Relaxed point defects in Mg6Se5S (C2/m)

Each is one defect in a periodic cell, named by the atoms that it adds and removes. Nearby atoms may have rearranged, and its site needn't be the most stable one. Unless it was free, the lattice is the bulk crystal's, which may come from another functional.

Mo in place of one Mg atom (Mg23MoS4Se20, charge +4), loosely relaxed in r2SCAN:
48
Lattice="-5.5423 5.7593 6.2666 -5.5423 -5.7593 6.2666 7.7581 5.7593 6.2693" pbc="T T T"
Se -1.027 1.755 3.249
Mo 0.361 0.016 4.617
Mg -0.089 4.005 4.611
Mg -3.373 -1.866 4.751
Mg -3.382 1.86 4.754
Se 1.02 1.798 6.135
Se -2.111 -0.001 6.234
Se -2.193 3.831 6.259
Se 4.422 3.826 6.305
Se -5.532 5.758 6.299
Mg -4.44 -3.785 7.733
Mg -4.444 3.781 7.738
Mg -0.988 5.757 7.708
Mg -1.177 -1.865 7.915
Mg -4.566 -0.001 7.891
Mg -1.182 1.86 7.922
Mg 5.477 5.748 7.853
Mg 2.33 4.019 7.98
Se 0.009 3.835 9.333
Se 0.015 7.682 9.332
Se -3.37 -1.946 9.415
S -6.724 -0.001 9.365
S 0.022 0.001 9.372
Se -3.368 1.94 9.416
Se 3.342 1.965 9.392
Se -6.567 3.99 9.515
S -3.394 5.756 9.462
S 3.367 5.756 9.487
Mg -2.141 -0.002 10.943
Mg -5.634 1.764 10.881
Mg 1.089 1.877 10.944
Mg -2.108 3.757 10.938
Mg 1.134 5.756 10.926
Mg -2.1 7.759 10.927
Mg 1.087 9.641 10.943
Mg -8.842 -0.001 10.952
Se -4.532 3.968 12.4
Se -4.368 0.001 12.506
Se -7.741 1.916 12.529
Se -1.246 5.763 12.451
Se -1.115 1.928 12.576
Se 2.162 3.859 12.562
Se 2.16 7.655 12.56
Mg -0.063 3.981 14.033
Mg -0.062 7.545 14.041
Mg -3.206 1.736 14.245
Mg -3.309 5.754 14.267
Se -2.198 3.792 15.66

Mo in place of one Mg atom (Mg23MoS4Se20, charge +2, atomic moments summing to 1.8 μB), loosely relaxed in r2SCAN:
48
Lattice="-5.5423 5.7593 6.2666 -5.5423 -5.7593 6.2666 7.7581 5.7593 6.2693" pbc="T T T"
Se -1.074 1.824 3.189
Mg -0.052 3.937 4.636
Mg -3.361 -1.88 4.705
Mo 0.125 -0.001 4.722
Mg -3.361 1.878 4.704
Se -2.106 -0.001 6.211
Se 1.072 1.844 6.182
Se -5.552 -1.92 6.285
Se -5.552 1.918 6.284
Se -2.194 3.831 6.268
Se 4.424 3.82 6.274
Se -5.532 5.758 6.267
Mg -4.41 -3.873 7.827
Mg -4.409 3.871 7.826
Mg -1.067 5.759 7.782
Mg 5.491 5.759 7.824
Mg -1.104 -1.868 7.888
Mg -4.565 -0.001 7.894
Mg -1.104 1.865 7.889
Mg 2.3 3.969 7.918
Se -3.344 -1.915 9.386
S -6.698 -0.001 9.386
S 0.014 -0.001 9.393
Se -3.346 1.913 9.386
Se 3.327 1.947 9.382
Se 0.014 3.835 9.368
S 3.353 5.759 9.438
Se 0.015 7.682 9.367
Se -6.616 3.935 9.457
S -3.416 5.758 9.479
Mg -2.144 -0.002 10.927
Mg -5.596 1.819 10.903
Mg 1.087 1.869 10.949
Mg -2.202 3.85 10.909
Mg 1.157 5.759 10.945
Mg -2.201 7.665 10.908
Mg 1.085 9.648 10.95
Mg -8.833 -0.001 10.953
Se -4.472 3.909 12.45
Se -4.398 -0.001 12.512
Se -7.74 1.925 12.535
Se -1.117 1.935 12.537
Se -1.163 5.758 12.507
Mg -0.013 3.913 14.079
Mg -0.013 7.603 14.079
Mg -3.241 1.789 14.183
Mg -3.364 5.757 14.194
Se -2.215 3.812 15.652

Mo in place of one Mg atom (Mg23MoS4Se20, atomic moments summing to 3.4 μB), loosely relaxed in r2SCAN:
48
Lattice="-5.5423 5.7593 6.2666 -5.5423 -5.7593 6.2666 7.7581 5.7593 6.2693" pbc="T T T"
Se -1.121 1.905 3.122
Mg -3.357 -1.869 4.686
Mg 0.058 0.007 4.687
Mg -3.354 1.86 4.67
Mo -0.032 3.898 4.669
Se -2.177 3.841 6.236
Se -5.542 -1.919 6.272
Se -2.223 -0.004 6.283
Se 1.141 1.845 6.322
Se 4.426 3.841 6.271
Mg -4.418 -3.895 7.847
Mg -1.053 -1.866 7.84
Mg 5.472 5.757 7.85
Mg -4.521 0.018 7.855
Mg -1.061 1.857 7.857
Mg -4.434 3.893 7.864
Mg 2.23 3.876 7.853
Mg -1.161 5.769 7.861
S -6.698 0.096 9.335
Se -3.373 -1.922 9.425
S -0.014 -0.013 9.415
Se -3.327 1.93 9.384
Se 3.313 1.937 9.418
Se -0.009 3.84 9.395
Se -6.659 3.855 9.4
S -3.332 5.754 9.385
S 3.316 5.759 9.409
Se -0.011 7.691 9.407
Mg -8.798 0.021 10.923
Mg -2.164 0.011 10.95
Mg -5.581 1.863 10.932
Mg 1.077 1.881 10.947
Mg -2.248 3.89 10.94
Mg 1.162 5.756 10.946
Mg 1.076 9.649 10.948
Mg -2.261 7.617 10.961
Se -4.426 0.015 12.547
Se -7.757 1.931 12.547
Se -1.105 1.928 12.529
Se -4.432 3.822 12.528
Se -1.099 5.753 12.513
Se 2.222 7.701 12.517
Mg -3.289 1.879 14.131
Mg 0.037 3.909 14.126
Mg -3.365 5.74 14.14
Mg 0.006 7.657 14.099
Se -2.214 3.839 15.663
Se -3.321 5.756 18.791

Mo in place of one Mg atom (Mg23MoS4Se20, charge -2), loosely relaxed in r2SCAN:
48
Lattice="-5.5423 5.7593 6.2666 -5.5423 -5.7593 6.2666 7.7581 5.7593 6.2693" pbc="T T T"
Se -1.105 1.983 3.168
Mo -0.026 4.072 4.63
Mg -3.318 -1.872 4.698
Mg 0.052 0.056 4.685
Mg -3.323 1.879 4.69
Se 1.092 2.026 6.225
Se -2.206 3.808 6.238
Se -5.541 -5.746 6.275
Se -5.515 -1.925 6.279
Se -2.205 -0.01 6.298
Se -5.53 1.885 6.285
Se 4.488 3.835 6.293
Se 1.218 5.713 6.336
Mg -1.068 1.892 7.813
Mg -4.378 3.884 7.838
Mg -1.113 5.699 7.764
Mg -4.414 -3.868 7.925
Mg -1.095 -1.873 7.879
Mg 2.267 3.865 7.872
Mg 5.516 5.786 7.904
Mg -4.565 -0.091 8.013
S -6.79 -0.015 9.316
Se -3.289 -1.954 9.447
S 0.016 0.017 9.406
Se -3.338 1.896 9.404
Se 3.315 1.924 9.425
Se -6.626 3.819 9.427
Se -0.028 3.838 9.414
S -3.341 5.745 9.384
S 3.346 5.752 9.438
Se 0.006 7.657 9.401
Mg -8.763 -0.056 10.939
Mg -5.586 1.597 10.934
Mg -2.282 3.885 10.942
Mg -2.175 -0.034 10.957
Mg 1.082 1.877 10.955
Mg 1.175 5.749 10.953
Mg -2.259 7.635 10.957
Mg 1.096 9.626 10.963
Se -7.746 1.892 12.54
Se -1.097 1.93 12.531
Se -4.458 3.84 12.527
Se -1.125 5.751 12.517
Mg -3.303 1.862 14.112
Mg 0.026 3.87 14.143
Mg -3.409 5.791 14.091
Mg 0.035 7.618 14.134
Se -2.258 3.833 15.66

Mo in place of one Mg atom (Mg23MoS4Se20, charge -1, atomic moments summing to 1 μB), relaxed in r2SCAN:
48
Lattice="-5.5423 5.7593 6.2666 -5.5423 -5.7593 6.2666 7.7581 5.7593 6.2693" pbc="T T T"
Se -1.153 1.918 3.148
Mo 0.08 -0.002 4.602
Mg -3.35 -1.87 4.684
Mg -3.349 1.865 4.683
Mg -0.033 3.853 4.683
Se -2.16 -0.002 6.193
Se 1.124 1.896 6.238
Se -5.533 -1.933 6.266
Se -5.533 1.93 6.267
Se -2.222 3.842 6.285
Se 4.438 3.841 6.256
Se -5.53 5.758 6.277
Mg -1.064 -1.853 7.798
Mg -4.473 -0.001 7.832
Mg -1.063 1.85 7.798
Mg 2.244 3.88 7.845
Mg -1.18 5.758 7.878
Mg 5.494 5.759 7.874
Mg -4.426 -3.953 7.957
Mg -4.426 3.951 7.955
Se -3.325 -1.918 9.377
S -6.636 -0.001 9.405
S -0.014 -0.001 9.395
Se -3.325 1.918 9.378
Se 3.321 1.907 9.398
Se -6.696 3.841 9.414
Se 0.012 3.822 9.394
S -3.268 5.76 9.432
S 3.299 5.758 9.376
Se 0.013 7.693 9.395
Mg -8.794 -0.002 10.95
Mg -2.171 -0.001 10.932
Mg 1.084 1.865 10.943
Mg -2.266 3.908 10.939
Mg 1.173 5.758 10.943
Mg -2.263 7.611 10.939
Mg 1.084 9.652 10.944
Mg -5.576 1.904 10.95
Se -4.444 -0.001 12.52
Se -1.104 1.914 12.52
Se -4.421 3.858 12.508
Se -1.077 5.758 12.543
Se -7.765 1.914 12.552
Mg -3.298 1.877 14.111
Mg 0.04 3.879 14.122
Mg -3.397 5.758 14.1
Mg 0.039 7.637 14.122
Se -2.222 3.851 15.667

Mo in place of one Mg atom (Mg23MoS4Se20, charge +1, atomic moments summing to 2.6 μB), relaxed in r2SCAN:
48
Lattice="-5.5423 5.7593 6.2666 -5.5423 -5.7593 6.2666 7.7581 5.7593 6.2693" pbc="T T T"
Se -1.089 1.881 3.157
Mg -3.361 -1.885 4.688
Mo 0.046 -0.001 4.668
Mg -3.361 1.883 4.688
Mg -0.027 3.901 4.676
Se -2.133 -0.001 6.209
Se 1.088 1.871 6.224
Se -5.539 -1.92 6.278
Se -5.539 1.917 6.278
Se -2.208 3.841 6.272
Se 4.432 3.825 6.272
Mg -4.4 -3.885 7.836
Mg -4.4 3.882 7.835
Mg -1.1 5.759 7.81
Mg 5.485 5.758 7.839
Mg -1.08 -1.877 7.867
Mg -4.556 -0.002 7.9
Mg -1.08 1.875 7.868
Mg 2.279 3.927 7.891
Se -3.327 -1.913 9.385
S -6.673 -0.002 9.402
S 0.005 -0.001 9.395
Se -3.328 1.911 9.384
Se 3.329 1.929 9.39
Se 0.008 3.839 9.384
Se -6.632 3.877 9.424
S -3.396 5.758 9.443
S 3.338 5.759 9.417
Se 0.008 7.678 9.384
Mg -2.142 -0.002 10.928
Mg -5.57 1.855 10.942
Mg 1.082 1.865 10.944
Mg -2.236 3.875 10.933
Mg 1.165 5.758 10.948
Mg -2.237 7.641 10.934
Mg 1.081 9.651 10.944
Mg -8.822 -0.001 10.954
Se -4.407 -0.001 12.525
Se -7.751 1.916 12.538
Se -1.109 1.93 12.536
Se -4.455 3.884 12.49
Se -1.117 5.758 12.512
Mg 0.005 3.911 14.091
Mg -3.375 5.758 14.134
Mg 0.005 7.605 14.091
Mg -3.263 1.831 14.158
Se -2.214 3.829 15.659
Se -3.327 5.758 18.798

Mo in place of one Mg atom (Mg23MoS4Se20, charge +3, atomic moments summing to 1 μB), relaxed in r2SCAN:
48
Lattice="-5.5423 5.7593 6.2666 -5.5423 -5.7593 6.2666 7.7581 5.7593 6.2693" pbc="T T T"
Se 0.006 -0.001 0.034
Se -1.04 1.791 3.234
Mo 0.32 -0.004 4.489
Mg -3.39 -1.866 4.747
Mg -3.389 1.864 4.746
Mg -0.039 3.932 4.665
Se -2.119 -0.002 6.204
Se 1.034 1.786 6.154
Se -2.207 3.84 6.273
Se 4.431 3.835 6.32
Mg -4.437 -3.781 7.731
Mg -4.435 3.778 7.73
Mg -0.992 5.759 7.726
Mg -1.136 -1.849 7.881
Mg -4.541 -0.001 7.886
Mg -1.134 1.846 7.881
Mg 5.485 5.758 7.864
Mg 2.308 3.984 7.963
Se -3.345 -1.939 9.393
S -6.685 -0.002 9.392
S 0.001 -0.001 9.411
Se -3.345 1.936 9.393
Se 3.331 1.947 9.395
Se -0.005 3.826 9.354
S -3.384 5.757 9.438
Se -0.004 7.692 9.354
Se -6.58 3.964 9.499
S 3.346 5.758 9.468
Mg -2.131 -0.001 10.926
Mg -5.583 1.824 10.932
Mg 1.078 1.855 10.942
Mg 1.12 5.759 10.922
Mg 1.078 9.662 10.943
Mg -8.827 -0.001 10.957
Mg -2.151 3.748 10.98
Mg -2.15 7.768 10.981
Se -4.511 3.967 12.422
Se -4.365 -0.001 12.508
Se -7.752 1.916 12.541
Se -1.187 5.758 12.458
Se -1.111 1.923 12.587
Se 2.157 3.851 12.555
Se 2.158 7.664 12.556
Mg -0.05 3.976 14.074
Mg -0.049 7.542 14.073
Mg -3.233 1.773 14.231
Mg -3.384 5.758 14.179
Se -2.213 3.813 15.664

Mo in place of one Mg atom (Mg23MoS4Se20, charge +4), loosely relaxed in HSE06:
48
Lattice="-5.5423 5.7593 6.2666 -5.5423 -5.7593 6.2666 7.7581 5.7593 6.2693" pbc="T T T"
Se -1.015 1.71 3.285
Mg -0.12 3.996 4.593
Mg -3.352 -1.864 4.745
Mo 0.436 0.015 4.673
Mg -3.361 1.858 4.749
Se 0.995 1.811 6.135
Se -2.071 0 6.208
Se -2.206 3.832 6.276
Se 4.427 3.833 6.304
Se -5.531 5.757 6.293
Mg -4.475 -3.777 7.735
Mg -4.479 3.771 7.738
Mg -0.968 5.756 7.692
Mg -1.2 -1.859 7.921
Mg -4.55 0 7.876
Mg -1.205 1.854 7.929
Mg 5.503 5.749 7.868
Mg 2.339 4.033 7.985
Se 0.008 3.828 9.333
Se 0.013 7.69 9.328
Se -3.381 -1.951 9.423
S -6.723 -0.001 9.354
S 0.026 0 9.359
Se -3.38 1.947 9.425
Se 3.343 1.968 9.379
Se -6.552 4.035 9.549
S -3.425 5.755 9.483
S 3.365 5.756 9.487
Mg -2.135 -0.001 10.925
Mg -5.665 1.772 10.864
Mg 1.094 1.862 10.937
Mg -2.103 3.74 10.943
Mg 1.135 5.757 10.916
Mg -2.095 7.775 10.932
Mg 1.092 9.654 10.937
Mg -8.848 -0.002 10.964
Se -4.559 3.955 12.397
Se -4.362 0.001 12.484
Se -7.754 1.915 12.548
Se 2.16 3.859 12.547
Se -1.249 5.762 12.451
Se 2.159 7.655 12.545
Se -1.11 1.923 12.575
Mg -0.057 3.975 14.03
Mg -0.055 7.552 14.038
Mg -3.197 1.722 14.251
Mg -3.31 5.752 14.271
Se -2.196 3.788 15.648

Mo in place of one Mg atom (Mg23MoS4Se20, charge +3, atomic moments summing to 1 μB), loosely relaxed in HSE06:
48
Lattice="-5.5423 5.7593 6.2666 -5.5423 -5.7593 6.2666 7.7581 5.7593 6.2693" pbc="T T T"
Se 0.004 -0.001 0.042
Se -1.035 1.775 3.253
Mo 0.351 -0.004 4.466
Mg -0.045 3.934 4.668
Mg -3.389 -1.867 4.754
Mg -3.388 1.865 4.753
Se 1.02 1.77 6.145
Se -2.092 -0.002 6.185
Se -2.212 3.845 6.28
Se 4.436 3.834 6.33
Mg -4.449 -3.77 7.727
Mg -4.448 3.767 7.725
Mg -0.968 5.758 7.705
Mg -1.142 -1.846 7.881
Mg -4.542 -0.001 7.888
Mg -1.14 1.844 7.881
Mg 5.485 5.758 7.87
Mg 2.313 3.992 7.969
Se -0.012 3.827 9.347
Se -0.011 7.691 9.346
Se -3.35 -1.94 9.398
S -6.691 -0.002 9.395
S 0.004 -0.001 9.411
Se -3.35 1.937 9.398
Se 3.333 1.952 9.391
S -3.375 5.758 9.432
Se -6.577 3.98 9.517
S 3.349 5.758 9.48
Mg -2.121 -0.001 10.928
Mg -5.589 1.821 10.934
Mg 1.078 1.857 10.942
Mg 1.114 5.759 10.917
Mg 1.077 9.66 10.942
Mg -8.831 -0.001 10.959
Mg -2.151 3.734 10.991
Mg -2.15 7.783 10.992
Se -4.525 3.984 12.413
Se -1.203 5.758 12.441
Se -4.348 0 12.499
Se -7.756 1.911 12.548
Se -1.106 1.925 12.597
Se 2.153 3.859 12.555
Se 2.154 7.656 12.555
Mg -0.052 3.987 14.068
Mg -0.052 7.53 14.068
Mg -3.228 1.766 14.237
Mg -3.384 5.758 14.179
Se -2.21 3.808 15.661

Mo in place of one Mg atom (Mg23MoS4Se20, charge +2, atomic moments summing to 1.8 μB), loosely relaxed in HSE06:
48
Lattice="-5.5423 5.7593 6.2666 -5.5423 -5.7593 6.2666 7.7581 5.7593 6.2693" pbc="T T T"
Se -1.068 1.809 3.197
Mg -0.055 3.949 4.634
Mg -3.363 -1.886 4.709
Mo 0.103 0 4.731
Mg -3.363 1.884 4.71
Se -2.092 -0.001 6.201
Se 1.064 1.833 6.165
Se -5.547 -1.922 6.291
Se -5.547 1.92 6.29
Se -2.192 3.832 6.266
Se 4.421 3.811 6.277
Se -5.543 5.758 6.266
Mg -4.4 -3.881 7.828
Mg -4.4 3.878 7.827
Mg -1.075 5.758 7.784
Mg 5.477 5.759 7.816
Mg -1.102 -1.873 7.888
Mg -4.567 -0.001 7.898
Mg -1.102 1.87 7.891
Mg 2.306 3.977 7.925
Se -3.342 -1.913 9.39
S -6.698 -0.001 9.386
S 0.019 -0.002 9.384
Se -3.344 1.911 9.391
Se 3.332 1.949 9.378
Se 0.016 3.84 9.364
Se 0.017 7.677 9.363
Se -6.61 3.95 9.465
S -3.436 5.757 9.493
S 3.36 5.759 9.451
Mg -2.136 -0.002 10.931
Mg -5.599 1.809 10.902
Mg 1.084 1.873 10.946
Mg -2.203 3.859 10.904
Mg -2.202 7.656 10.903
Mg 1.082 9.644 10.947
Mg -8.832 -0.001 10.954
Mg 1.158 5.759 10.953
Se -4.48 3.921 12.432
Se -4.397 -0.001 12.514
Se -7.738 1.923 12.533
Se -1.119 1.944 12.539
Se -1.171 5.758 12.502
Mg -0.014 3.924 14.07
Mg -0.013 7.593 14.07
Mg -3.235 1.782 14.19
Mg -3.357 5.756 14.192
Se -2.211 3.81 15.648

Mo in place of one Mg atom (Mg23MoS4Se20, charge +1, atomic moments summing to 2.7 μB), loosely relaxed in HSE06:
48
Lattice="-5.5423 5.7593 6.2666 -5.5423 -5.7593 6.2666 7.7581 5.7593 6.2693" pbc="T T T"
Se -1.082 1.863 3.169
Mg -3.363 -1.886 4.688
Mo 0.049 -0.002 4.666
Mg -3.362 1.884 4.689
Mg -0.028 3.904 4.675
Se -2.11 -0.001 6.187
Se 1.083 1.857 6.21
Se -5.534 -1.923 6.283
Se -5.534 1.92 6.283
Se -2.209 3.839 6.271
Se 4.43 3.815 6.275
Se 7.754 5.758 6.267
Mg -4.397 -3.887 7.84
Mg -4.397 3.885 7.84
Mg -1.112 5.758 7.814
Mg 5.476 5.758 7.837
Mg -1.078 -1.874 7.866
Mg -4.554 -0.001 7.899
Mg -1.078 1.872 7.867
Mg 2.277 3.933 7.891
Se -3.326 -1.911 9.385
S -6.671 -0.002 9.403
S 0.009 -0.001 9.395
Se -3.326 1.908 9.385
Se 3.33 1.934 9.385
Se 0.005 3.839 9.38
Se -6.626 3.895 9.436
S 3.34 5.759 9.424
Se 0.005 7.677 9.38
S -3.417 5.758 9.461
Mg -2.138 -0.002 10.933
Mg -5.571 1.853 10.941
Mg 1.08 1.868 10.943
Mg -2.237 3.876 10.929
Mg 1.166 5.758 10.95
Mg -2.237 7.639 10.929
Mg 1.079 9.649 10.943
Mg -8.821 -0.001 10.952
Se -4.41 -0.001 12.524
Se -7.752 1.919 12.538
Se -1.111 1.94 12.54
Se -4.46 3.898 12.477
Se -1.12 5.757 12.507
Mg 0.01 3.914 14.094
Mg -3.373 5.758 14.133
Mg 0.01 7.602 14.094
Mg -3.265 1.825 14.158
Se -2.213 3.825 15.655

Mo in place of one Mg atom (Mg23MoS4Se20, atomic moments summing to 3.4 μB), relaxed in HSE06:
48
Lattice="-5.5423 5.7593 6.2666 -5.5423 -5.7593 6.2666 7.7581 5.7593 6.2693" pbc="T T T"
Se -1.149 2.007 3.075
Mg -3.349 -1.883 4.668
Mo 0.069 -0.005 4.663
Mg -3.342 1.887 4.663
Mg -0.035 3.89 4.669
Se -2.119 0.001 6.193
Se -5.512 -1.904 6.256
Se -5.515 1.91 6.264
Se 1.126 1.943 6.274
Se -2.214 3.842 6.28
Se 4.441 3.829 6.262
Se 1.12 5.742 6.258
Se -5.541 5.758 6.272
Mg -1.057 -1.884 7.85
Mg -1.125 5.759 7.827
Mg -4.422 -3.88 7.857
Mg -4.547 -0.001 7.89
Mg -1.067 1.877 7.854
Mg -4.41 3.881 7.851
Mg 2.259 3.901 7.867
Mg 5.488 5.771 7.852
Se -3.319 -1.909 9.379
S -6.661 0.016 9.403
S 0.002 -0.002 9.389
Se -3.325 1.905 9.378
Se 3.321 1.921 9.4
Se -6.661 3.818 9.383
Se -0.015 3.847 9.4
S -3.387 5.755 9.447
S 3.34 5.759 9.401
Se -0.021 7.659 9.41
Mg -8.81 -0.001 10.945
Mg -2.149 -0.001 10.94
Mg 1.082 1.871 10.942
Mg 1.17 5.758 10.943
Mg -2.248 7.641 10.948
Mg 1.078 9.645 10.941
Mg -5.569 1.868 10.954
Mg -2.257 3.869 10.955
Se -7.763 1.916 12.546
Se -1.098 1.922 12.513
Se -1.124 5.759 12.526
Se -4.388 3.741 12.589
Mg -3.276 1.843 14.14
Mg 0.009 3.917 14.096
Mg -3.39 5.744 14.118
Mg 0.021 7.616 14.106
Se -2.227 3.844 15.682

Mo in place of one Mg atom (Mg23MoS4Se20, charge -2), loosely relaxed in HSE06:
48
Lattice="-5.5423 5.7593 6.2666 -5.5423 -5.7593 6.2666 7.7581 5.7593 6.2693" pbc="T T T"
Mg 1.074 1.62 1.963
Se -1.258 2.021 3.242
Mo 0.154 0.002 4.256
Mg -3.417 -1.883 4.734
Mg -3.418 1.886 4.734
Mg -0.071 3.883 4.724
Se -2.099 0.002 6.128
Se 1.08 1.859 6.139
Se -5.547 -1.928 6.29
Se -5.547 1.931 6.291
Se -2.282 3.869 6.346
Se 4.447 3.87 6.274
Se 1.102 5.761 6.281
Se 7.729 5.762 6.281
Mg -1.094 -1.864 7.787
Mg -4.462 0.001 7.823
Mg -1.093 1.868 7.785
Mg 2.251 3.858 7.827
Mg -1.165 5.761 7.885
Mg 5.58 5.761 8.018
Mg -4.467 4.141 8.228
Se -3.343 -1.91 9.385
S -6.661 0.001 9.424
S -0.044 0.002 9.363
Se -3.343 1.913 9.387
Se 3.292 1.888 9.387
Se 0.057 3.803 9.379
S 3.297 5.761 9.385
Se 0.058 7.719 9.38
Se -6.799 3.744 9.509
S -3.008 5.76 9.619
Mg -2.172 0 10.926
Mg 1.088 1.861 10.948
Mg 1.088 9.661 10.949
Mg -8.807 0.002 10.966
Mg -5.612 1.882 10.991
Mg -2.186 3.843 11.003
Mg 1.187 5.761 10.967
Mg -2.185 7.678 11.004
Se -4.462 3.904 12.408
Se -1.095 1.889 12.54
Se -7.825 1.894 12.613
Se -1.056 5.761 12.592
Mg -3.291 1.904 14.095
Mg 0.049 3.898 14.144
Mg -3.432 5.762 14.063
Mg 0.05 7.623 14.145
Se -2.251 3.875 15.656

Mo in place of one Mg atom (Mg23MoS4Se20, charge -1, atomic moments summing to 1 μB), relaxed in HSE06:
48
Lattice="-5.5423 5.7593 6.2666 -5.5423 -5.7593 6.2666 7.7581 5.7593 6.2693" pbc="T T T"
Se -1.151 1.91 3.157
Mo 0.078 -0.001 4.598
Mg -3.354 -1.868 4.689
Mg -3.354 1.863 4.689
Mg -0.038 3.865 4.683
Se -2.133 -0.003 6.177
Se 1.113 1.886 6.224
Se -5.531 -1.936 6.277
Se -5.53 1.933 6.278
Se -2.225 3.839 6.28
Se 4.44 3.832 6.261
Se -5.533 5.758 6.282
Mg -1.069 -1.854 7.8
Mg -4.459 -0.001 7.824
Mg -1.068 1.849 7.8
Mg 2.244 3.882 7.84
Mg -1.191 5.758 7.876
Mg 5.48 5.758 7.875
Mg -4.42 -3.956 7.967
Mg -4.42 3.954 7.965
Se -3.328 -1.916 9.389
S -6.635 -0.001 9.394
S -0.008 -0.002 9.396
Se -3.329 1.914 9.389
Se 3.322 1.91 9.392
Se -6.694 3.849 9.425
Se 0.015 3.826 9.382
S -3.273 5.759 9.441
S 3.297 5.758 9.384
Se 0.016 7.69 9.383
Mg -8.788 -0.001 10.942
Mg -2.165 -0.001 10.943
Mg 1.082 1.876 10.942
Mg -2.263 3.911 10.934
Mg 1.174 5.758 10.947
Mg -2.259 7.607 10.934
Mg 1.082 9.641 10.943
Mg -5.582 1.892 10.951
Se -4.444 -0.001 12.524
Se -7.768 1.916 12.546
Se -1.102 1.924 12.526
Se -4.433 3.868 12.494
Se -1.081 5.758 12.54
Mg -3.298 1.875 14.106
Mg 0.044 3.885 14.122
Mg -3.394 5.758 14.097
Mg 0.044 7.632 14.122
Se -2.221 3.847 15.661

Mn in place of one Mg atom (Mg23MnS4Se20, charge +3, atomic moments summing to 3.7 μB), relaxed in r2SCAN:
48
Lattice="-5.5423 5.7593 6.2666 -5.5423 -5.7593 6.2666 7.7581 5.7593 6.2693" pbc="T T T"
Se -1.054 1.836 3.206
Mg -3.36 -1.897 4.698
Mn 0.044 0.001 4.658
Mg -3.36 1.897 4.7
Mg -0.031 3.924 4.672
Se -2.046 0 6.151
Se 1.045 1.817 6.153
Se -5.532 -1.919 6.308
Se -5.533 1.915 6.308
Se -2.208 3.844 6.285
Se 4.422 3.804 6.284
Mg -1.016 5.758 7.743
Mg -4.395 -3.901 7.842
Mg -4.396 3.896 7.841
Mg 5.479 5.758 7.832
Mg -1.077 -1.875 7.875
Mg -1.076 1.874 7.876
Mg 2.318 3.987 7.943
Mg -4.638 -0.002 7.967
Se -3.323 -1.901 9.367
S -6.715 -0.002 9.42
S 0.019 -0.001 9.39
Se -3.323 1.897 9.367
Se 3.333 1.939 9.382
Se 0.014 3.842 9.36
Se 0.013 7.674 9.359
Se -6.598 3.923 9.473
S -3.482 5.756 9.495
S 3.365 5.76 9.462
Mg -2.122 -0.001 10.916
Mg -5.574 1.833 10.938
Mg 1.079 1.865 10.942
Mg -2.239 3.875 10.909
Mg -2.239 7.639 10.91
Mg 1.078 9.651 10.943
Mg -8.844 -0.002 10.972
Mg 1.163 5.759 10.954
Se -4.5 3.939 12.418
Se -4.366 0 12.509
Se 2.196 -0.001 12.531
Se -1.119 1.951 12.547
Se -1.142 5.757 12.476
Se -7.752 1.913 12.551
Mg -0.029 3.962 14.062
Mg -3.367 5.757 14.142
Mg -0.028 7.552 14.062
Mg -3.224 1.772 14.209
Se -2.211 3.818 15.651

Mn in place of one Mg atom (Mg23MnS4Se20, charge +1, atomic moments summing to 3.8 μB), relaxed in r2SCAN:
48
Lattice="-5.5423 5.7593 6.2666 -5.5423 -5.7593 6.2666 7.7581 5.7593 6.2693" pbc="T T T"
Se -1.106 1.924 3.14
Mg -3.353 -1.884 4.662
Mn 0.074 -0.003 4.665
Mg -3.348 1.888 4.661
Mg -0.035 3.887 4.675
Se -2.024 -0.002 6.138
Se 1.095 1.897 6.229
Se -5.509 -1.898 6.27
Se -5.51 1.9 6.273
Se 4.441 3.824 6.264
Se -2.216 3.851 6.291
Se 7.754 5.758 6.271
Mg -4.426 -3.879 7.848
Mg -4.421 3.878 7.846
Mg -1.039 5.758 7.77
Mg 5.485 5.765 7.848
Mg -1.058 -1.888 7.863
Mg -1.061 1.883 7.862
Mg 2.27 3.911 7.879
Mg -4.627 -0.001 7.954
Se -3.319 -1.9 9.363
S -6.696 0.004 9.424
S 0.008 -0.001 9.388
Se -3.322 1.897 9.363
Se 3.315 1.928 9.394
Se -6.639 3.858 9.422
Se -0.013 3.851 9.395
S 3.332 5.763 9.398
Se -0.015 7.661 9.399
S -3.482 5.756 9.502
Mg -2.128 -0.001 10.915
Mg 1.084 1.865 10.943
Mg 1.168 5.759 10.947
Mg 1.083 9.651 10.942
Mg -8.841 -0.001 10.966
Mg -5.574 1.868 10.95
Mg -2.248 3.869 10.954
Mg -2.245 7.64 10.951
Se -4.39 -0.009 12.505
Se -1.1 1.928 12.524
Se -4.441 3.833 12.51
Se -1.11 5.755 12.531
Se -7.761 1.907 12.558
Mg -3.277 1.857 14.137
Mg 0.009 3.889 14.105
Mg -3.377 5.751 14.124
Mg 0.008 7.622 14.102
Se -2.227 3.833 15.669

Mn in place of one Mg atom (Mg23MnS4Se20, charge -1, atomic moments summing to 4.2 μB), loosely relaxed in r2SCAN:
48
Lattice="-5.5423 5.7593 6.2666 -5.5423 -5.7593 6.2666 7.7581 5.7593 6.2693" pbc="T T T"
Se -1.127 1.905 3.124
Mg -3.357 -1.868 4.677
Mg 0.055 0.006 4.679
Mg -3.362 1.874 4.681
Mn -0.034 3.905 4.657
Se -5.546 -1.92 6.273
Se -2.212 -0.002 6.269
Se 1.117 1.906 6.276
Se -2.245 3.835 6.269
Se 4.438 3.836 6.261
Se 7.749 5.763 6.275
Mg -1.076 -1.869 7.849
Mg -1.083 1.878 7.839
Mg 2.244 3.888 7.843
Mg -1.168 5.755 7.836
Mg -4.405 -3.882 7.871
Mg -4.494 0.001 7.868
Mg -4.412 3.892 7.858
Mg 5.472 5.754 7.854
Se -3.302 -1.916 9.395
S -6.669 0.023 9.389
S 0.006 0.003 9.398
Se -3.333 1.926 9.396
Se 3.315 1.928 9.402
Se -6.657 3.845 9.406
Se -0.004 3.842 9.396
S -3.334 5.76 9.398
S 3.312 5.757 9.4
Se 0.004 7.678 9.392
Mg -8.812 0 10.945
Mg -2.155 0.005 10.944
Mg -5.575 1.869 10.945
Mg 1.076 1.87 10.946
Mg -2.251 3.89 10.948
Mg 1.164 5.764 10.945
Mg -2.248 7.633 10.945
Mg 1.078 9.649 10.946
Se -4.421 0.02 12.536
Se -7.758 1.925 12.533
Se -1.103 1.929 12.537
Se -4.436 3.837 12.525
Se -1.107 5.761 12.532
Se 2.207 7.685 12.538
Mg -3.292 1.882 14.123
Mg 0.019 3.891 14.131
Mg -3.382 5.755 14.124
Mg 0.015 7.647 14.116
Se -2.23 3.845 15.674
